Relaxed surfaces of ScSbO4 (P21212)

Miller indices refer to the conventional cell with roughly a = 5.2 Å, b = 4.8 Å, c = 5.7 Å. A slab's termination, or an adsorbate's site, needn't be the most stable one. Unless it was free, the lattice is the bulk crystal's, which may come from another functional.

A (100) slab (16 O, 4 Sb and 4 Sc atoms), relaxed in r2SCAN:
24
Lattice="4.7236 0 0 0 5.7418 0 0 0 24.3888" pbc="T T F"
O 1.094 1.081 7.488
O 1.497 3.856 7.512
Sc 0.211 5.259 8.244
Sb 2.167 2.35 8.438
O 3.295 0.835 9.033
O 3.642 3.558 9.198
O 1.196 2.124 10.14
O 0.993 4.897 10.075
Sc 2.401 0.389 10.872
Sb 4.675 3.431 10.929
O 3.485 2.106 11.797
O 3.684 4.878 11.787
O 1.323 0.864 12.602
O 1.123 3.636 12.592
Sb 2.313 2.311 13.46
Sc 0.04 5.353 13.517
O 3.558 3.618 14.249
O 3.355 0.845 14.314
O 1.28 2.184 15.191
O 0.934 4.907 15.355
Sb 4.529 3.391 15.951
Sc 2.573 0.483 16.144
O 3.859 1.885 16.877
O 3.456 4.661 16.9

A (011) slab (24 O, 6 Sb and 6 Sc atoms), relaxed in r2SCAN:
36
Lattice="5.1272 0 0 0 7.4351 0 0 0 24.826" pbc="T T F"
O 1.511 0.557 7.551
O 3.525 4.302 7.614
O 4.206 1.381 8.243
Sc 5.061 3.242 8.166
O 0.887 5.291 8.29
Sb 0.091 7.11 8.414
O 1.705 2.985 9.147
Sb 2.596 4.734 9.24
O 3.474 6.538 9.187
Sc 2.523 1.151 9.37
O 0.871 0.125 10.103
O 4.254 3.812 10.072
O 1.698 4.972 11.019
O 3.413 1.299 11.287
Sb 0.02 4.11 11.829
Sc 5.107 0.313 11.892
O 4.29 5.882 11.887
O 0.91 2.356 11.974
O 1.727 0.053 12.939
O 3.474 3.579 12.851
Sc 2.543 5.622 12.934
Sb 2.584 1.824 12.997
O 0.85 4.635 13.539
O 4.262 0.963 13.807
O 3.435 5.81 14.722
O 1.69 2.123 14.754
Sc 5.087 4.783 15.456
Sb 0.032 1.2 15.586
O 0.91 6.832 15.639
O 4.269 2.949 15.679
Sb 2.654 6.259 16.412
O 3.451 0.644 16.536
O 1.642 4.553 16.583
Sc 2.497 2.693 16.66
O 0.961 1.633 17.212
O 4.075 5.378 17.275

A (111) slab (32 O, 8 Sb and 8 Sc atoms), relaxed in r2SCAN with the first 19 atoms held:
48
Lattice="6.9714 0 0 3.2005 6.7109 0 0 0 26.2783" pbc="T T F"
Sb 5.086 2.909 11.32
Sc 6.686 6.392 11.397
O 8.631 5.737 11.474
O 6.566 4.157 11.748
Sc 6.971 0.319 11.783
Sb 8.572 3.802 11.861
O 3.606 3.867 12.227
O 1.443 1.924 12.474
O 5.529 1.676 12.884
O 6.409 6.663 13.395
O 3.763 6.489 13.683
O 8.512 4.358 13.754
Sb 1.885 1.11 14.292
O 5.431 3.939 14.446
Sc 3.486 4.593 14.369
O 3.365 2.358 14.721
Sb 5.371 2.004 14.833
Sc 6.971 5.232 14.756
O 7.377 2.069 15.199
O 2.723 3.58 7.474
O 4.858 1.287 7.722
O 6.939 3.449 7.7
O 1.662 0.639 8.153
Sc 6.604 1.553 8.345
Sb 8.329 4.511 8.429
Sc 3.336 2.002 8.573
O 9.749 5.938 8.72
Sb 4.773 5.597 8.958
O 6.819 5.677 9.188
O 4.642 3.735 9.5
O 1.771 3.375 9.976
O 6.429 1.758 10.41
O 3.794 1.558 10.658
O 4.744 6.22 10.77
O 5.21 0.131 15.474
O 5.518 6.606 15.816
O 3.203 4.854 16.319
O 7.479 4.648 16.608
O 5.333 2.595 16.772
Sc 7.302 2.756 17.261
Sb 8.814 5.974 17.34
Sb 2.207 0.086 17.743
O 7.124 0.559 17.752
O 2.205 2.038 17.823
Sc 3.757 3.663 17.835
O 4.123 0.23 18.186
O 5.13 5.073 18.456
O 9.186 4.648 18.68

A (102) slab (40 O, 10 Sb and 10 Sc atoms), relaxed in r2SCAN:
60
Lattice="4.7236 0 0 0 11.7525 0 0 0 26.8917" pbc="T T F"
O 4.132 5.215 7.411
O 3.162 11.378 7.416
O 3.303 8.314 7.484
O 3.628 2.509 7.622
Sc 4.562 7.065 8.123
Sb 2.509 1.096 8.378
Sc 2.478 9.701 8.514
Sb 4.637 3.875 8.621
O 1.281 2.563 9.115
O 1.22 11.536 9.08
O 1.197 5.42 9.187
O 1.006 8.356 9.308
O 3.407 1.184 10.081
O 3.589 6.968 10.055
O 3.498 4.053 10.189
O 3.674 9.85 10.192
Sc 0.042 11.534 10.681
Sb 2.32 5.618 10.773
Sb 0.004 8.389 11.002
Sc 2.369 2.437 11.312
O 1.31 4.15 11.643
O 1.148 9.943 11.691
O 1.196 6.98 11.756
O 1.024 1.084 11.949
O 3.356 5.636 12.457
O 3.518 8.523 12.602
O 3.582 11.517 12.611
O 3.701 2.554 12.806
Sc 4.712 4.289 13.181
Sb 2.375 10.087 13.243
Sb 0.014 1.097 13.649
Sc 2.35 6.895 13.711
O 1.339 8.63 14.086
O 1.156 2.661 14.289
O 1.22 11.419 14.281
O 0.994 5.548 14.434
O 3.386 10.1 14.943
O 3.558 4.204 15.136
O 3.51 1.241 15.201
O 3.672 7.034 15.249
Sc 0.007 8.747 15.58
Sb 2.366 2.795 15.89
Sb 4.681 5.566 16.119
Sc 2.404 11.403 16.211
O 1.312 1.335 16.7
O 1.137 7.131 16.703
O 1.227 4.216 16.837
O 1.045 10 16.811
O 3.368 2.828 17.584
O 3.559 5.764 17.704
O 3.642 8.621 17.777
O 3.582 11.401 17.812
Sb 2.275 7.309 18.27
Sc 0.116 1.483 18.378
Sb 0.148 10.088 18.513
Sc 2.2 4.119 18.768
O 1.266 8.675 19.27
O 0.941 2.87 19.407
O 1.77 5.969 19.48
O 0.8 11.558 19.476

A (101) slab (24 O, 6 Sb and 6 Sc atoms), relaxed in r2SCAN:
36
Lattice="4.7236 0 0 0 7.6978 0 0 0 25.8142" pbc="T T F"
O 4.158 2.186 7.27
O 1.119 6.975 7.847
O 3.254 5.183 8.13
Sb 0.214 0.82 8.29
Sc 4.598 3.921 8.355
O 1.394 2.252 8.917
O 3.438 0.423 9.436
Sc 2.338 6.181 9.475
O 0.969 4.748 9.948
O 3.669 3.179 10.221
O 1.177 0.175 10.548
Sb 2.353 1.761 10.541
O 3.616 5.864 11.192
Sb 4.705 4.278 11.584
O 1.195 2.728 11.859
O 3.294 1.181 12.121
Sc 4.646 7.361 12.094
O 1.107 5.544 12.699
O 3.469 3.861 13.115
O 0.933 0.526 13.693
Sc 2.285 2.045 13.72
O 3.556 6.677 13.955
Sb 2.343 5.127 14.23
O 1.255 3.541 14.623
O 3.538 1.532 15.266
Sb 4.714 7.644 15.273
O 1.307 6.226 15.593
O 3.331 4.657 15.866
Sc 4.7 3.224 16.34
O 1.076 1.284 16.378
O 3.756 7.153 16.897
Sb 2.575 0.888 17.524
Sc 2.236 5.484 17.459
O 0.892 4.222 17.684
O 3.481 2.43 17.967
O 1.796 7.22 18.544
